Relaxed structures: Fm-3m Cu(100) on I41/a CaWO4(101)

10 cells of Cu(100) on 2 of CaWO4(101), with [011] along [010]; the film is strained by +3.4% and −1.7% in the plane and −1.2% along its normal. The learned potential PET-MAD placed the film on the substrate, for up to three pairs of terminations. DFT then relaxed up to 6 Å on each side of the interface, with the rest of the substrate held and the rest of the film rigid, and the same atoms of each slab alone.

The interface (Ca16Cu70O64W16), relaxed in r2SCAN+rVV10:
166
Lattice="5.2217 0 0 0 12.4102 0 0 0 44.8" pbc="T T F"
O 1.53 5.567 7.168
O 4.141 11.772 7.168
Ca 2.673 1.134 7.588
O 3.264 3.325 7.597
Ca 0.062 7.339 7.588
O 0.653 9.53 7.597
O 0.736 2.44 8.087
O 3.347 8.645 8.087
W 2.572 4.766 8.357
W 5.183 10.971 8.357
O 3.961 5.862 8.695
O 1.35 12.068 8.695
O 3.99 0.955 9.419
O 1.379 7.161 9.419
W 0.024 2.209 9.685
W 2.635 8.414 9.685
O 1.718 4.371 9.905
O 4.329 10.576 9.905
O 4.38 3.603 10.407
O 1.769 9.808 10.407
O 1.319 1.637 10.782
Ca 5.219 5.795 10.848
O 3.93 7.842 10.782
Ca 2.608 12 10.848
Ca 2.609 3.281 12.008
Ca 5.22 9.486 12.008
O 3.966 1.261 12.084
O 1.355 7.466 12.084
O 3.429 5.5 12.488
O 0.818 11.706 12.488
O 0.818 4.721 12.85
O 3.429 10.927 12.85
W 0 0.712 13.22
W 2.611 6.918 13.22
O 1.26 1.944 13.55
O 3.87 8.149 13.55
O 3.962 3.133 14.073
O 1.351 9.338 14.073
W 0 4.364 14.404
W 2.611 10.569 14.404
O 4.404 0.355 14.774
O 1.793 6.56 14.774
O 4.404 5.781 15.135
O 1.793 11.987 15.135
Ca 2.611 1.811 15.588
O 1.26 3.821 15.557
Ca 0 8.016 15.588
O 3.87 10.027 15.557
O 3.962 3.452 16.803
Ca 2.611 5.463 16.772
O 1.351 9.658 16.803
Ca 0 11.668 16.772
O 0.818 1.492 17.225
O 3.429 7.697 17.225
O 3.429 0.713 17.587
O 0.818 6.918 17.587
W 0 2.909 17.956
W 2.611 9.115 17.956
O 1.26 4.141 18.287
O 3.87 10.346 18.287
O 3.962 5.33 18.81
O 1.351 11.535 18.81
W 2.611 0.356 19.141
W 0 6.561 19.141
O 4.404 2.552 19.511
O 1.793 8.758 19.511
O 1.793 1.773 19.872
O 4.404 7.979 19.872
Ca 2.624 3.998 20.325
O 1.257 6.017 20.285
Ca 0.007 10.204 20.342
O 3.857 12.216 20.298
Ca 0.018 1.466 21.494
O 3.942 5.656 21.546
Ca 2.626 7.684 21.501
O 1.318 11.852 21.552
O 0.849 3.671 21.905
O 3.47 9.894 21.974
O 3.487 2.869 22.341
O 0.875 9.101 22.42
W 0.021 5.079 22.64
W 2.614 11.305 22.667
O 3.868 0.142 23.003
O 1.248 6.351 22.96
O 1.351 1.365 23.633
O 3.934 7.602 23.642
W 2.677 2.543 23.913
W 0.069 8.717 23.983
O 4.457 4.745 24.184
O 1.859 10.962 24.223
O 1.878 3.97 24.579
Ca 2.639 6.114 24.785
O 4.556 10.11 24.815
Ca 0.016 12.35 24.833
O 3.801 1.917 25.169
O 1.168 7.959 25.183
Cu 4.025 2.445 27.171
Cu 1.372 7.472 27.212
Cu 4.066 9.932 27.198
Cu 1.414 4.934 27.345
Cu 4.046 4.971 27.339
Cu 1.47 9.984 27.312
Cu 1.399 2.459 27.351
Cu 4.003 7.429 27.354
Cu 1.423 0.011 27.451
Cu 4.006 12.383 27.468
Cu 0.085 3.704 29.017
Cu 2.749 3.704 29.008
Cu 0.131 6.212 29.02
Cu 2.689 6.211 28.999
Cu 0.119 8.69 29.001
Cu 2.723 8.687 28.994
Cu 0.089 1.264 29.059
Cu 2.733 1.268 29.075
Cu 0.112 11.127 29.052
Cu 2.74 11.128 29.07
Cu 1.415 2.488 30.798
Cu 4.029 2.489 30.81
Cu 1.419 4.952 30.774
Cu 4.024 4.971 30.772
Cu 1.42 7.444 30.778
Cu 4.026 7.439 30.772
Cu 1.421 9.911 30.798
Cu 4.033 9.902 30.8
Cu 1.416 12.403 30.785
Cu 4.034 12.399 30.795
Cu 0.113 1.235 32.538
Cu 2.724 1.235 32.538
Cu 0.113 3.717 32.538
Cu 2.724 3.717 32.538
Cu 0.113 6.199 32.538
Cu 2.724 6.199 32.538
Cu 0.113 8.681 32.538
Cu 2.724 8.681 32.538
Cu 0.113 11.163 32.538
Cu 2.724 11.163 32.538
Cu 1.419 2.476 34.268
Cu 4.03 2.476 34.268
Cu 1.419 4.958 34.268
Cu 4.03 4.958 34.268
Cu 1.419 7.44 34.268
Cu 4.03 7.44 34.268
Cu 1.419 9.922 34.268
Cu 4.03 9.922 34.268
Cu 1.419 12.404 34.268
Cu 4.03 12.404 34.268
Cu 0.113 1.233 36.027
Cu 2.724 1.233 36.027
Cu 0.113 3.715 36.027
Cu 2.724 3.715 36.027
Cu 0.113 6.198 36.027
Cu 2.724 6.198 36.027
Cu 0.113 8.68 36.027
Cu 2.724 8.68 36.027
Cu 0.113 11.162 36.027
Cu 2.724 11.162 36.027
Cu 1.419 2.474 37.722
Cu 4.03 2.474 37.722
Cu 1.419 4.957 37.722
Cu 4.03 4.957 37.722
Cu 1.419 7.439 37.722
Cu 4.03 7.439 37.722
Cu 1.419 9.921 37.722
Cu 4.03 9.921 37.722
Cu 1.419 12.403 37.722
Cu 4.03 12.403 37.722

The strained slab of Fm-3m Cu(100) alone (Cu70), relaxed in r2SCAN+rVV10:
70
Lattice="5.2217 0 0 0 12.4102 0 0 0 24" pbc="T T F"
Cu 1.455 2.454 6.801
Cu 4.067 2.454 6.8
Cu 1.457 4.936 6.8
Cu 4.069 4.936 6.801
Cu 1.454 7.418 6.8
Cu 4.066 7.418 6.801
Cu 1.46 9.901 6.801
Cu 4.07 9.9 6.801
Cu 1.455 12.383 6.802
Cu 4.065 12.382 6.801
Cu 0.149 1.213 8.499
Cu 2.761 1.213 8.499
Cu 0.151 3.695 8.499
Cu 2.763 3.695 8.498
Cu 0.151 6.177 8.499
Cu 2.761 6.177 8.498
Cu 0.152 8.659 8.498
Cu 2.762 8.659 8.498
Cu 0.152 11.141 8.498
Cu 2.763 11.141 8.499
Cu 1.456 2.454 10.255
Cu 4.067 2.454 10.255
Cu 1.457 4.936 10.255
Cu 4.067 4.936 10.255
Cu 1.457 7.418 10.255
Cu 4.067 7.418 10.255
Cu 1.457 9.9 10.255
Cu 4.068 9.9 10.255
Cu 1.456 12.382 10.255
Cu 4.067 12.382 10.255
Cu 0.151 1.213 12.001
Cu 2.762 1.213 12.001
Cu 0.151 3.695 12.001
Cu 2.762 3.695 12.001
Cu 0.151 6.177 12.001
Cu 2.762 6.177 12.001
Cu 0.151 8.659 12.001
Cu 2.762 8.659 12.001
Cu 0.151 11.141 12.001
Cu 2.762 11.141 12.001
Cu 1.457 2.455 13.732
Cu 4.068 2.455 13.732
Cu 1.457 4.937 13.732
Cu 4.068 4.937 13.732
Cu 1.457 7.419 13.732
Cu 4.068 7.419 13.732
Cu 1.457 9.901 13.732
Cu 4.068 9.901 13.732
Cu 1.457 12.383 13.732
Cu 4.068 12.383 13.732
Cu 0.151 1.212 15.49
Cu 2.762 1.212 15.49
Cu 0.151 3.694 15.49
Cu 2.762 3.694 15.49
Cu 0.151 6.176 15.49
Cu 2.762 6.176 15.49
Cu 0.151 8.658 15.49
Cu 2.762 8.658 15.49
Cu 0.151 11.14 15.49
Cu 2.762 11.14 15.49
Cu 1.457 2.453 17.186
Cu 4.068 2.453 17.186
Cu 1.457 4.935 17.186
Cu 4.068 4.935 17.186
Cu 1.457 7.417 17.186
Cu 4.068 7.417 17.186
Cu 1.457 9.899 17.186
Cu 4.068 9.899 17.186
Cu 1.457 12.381 17.186
Cu 4.068 12.381 17.186
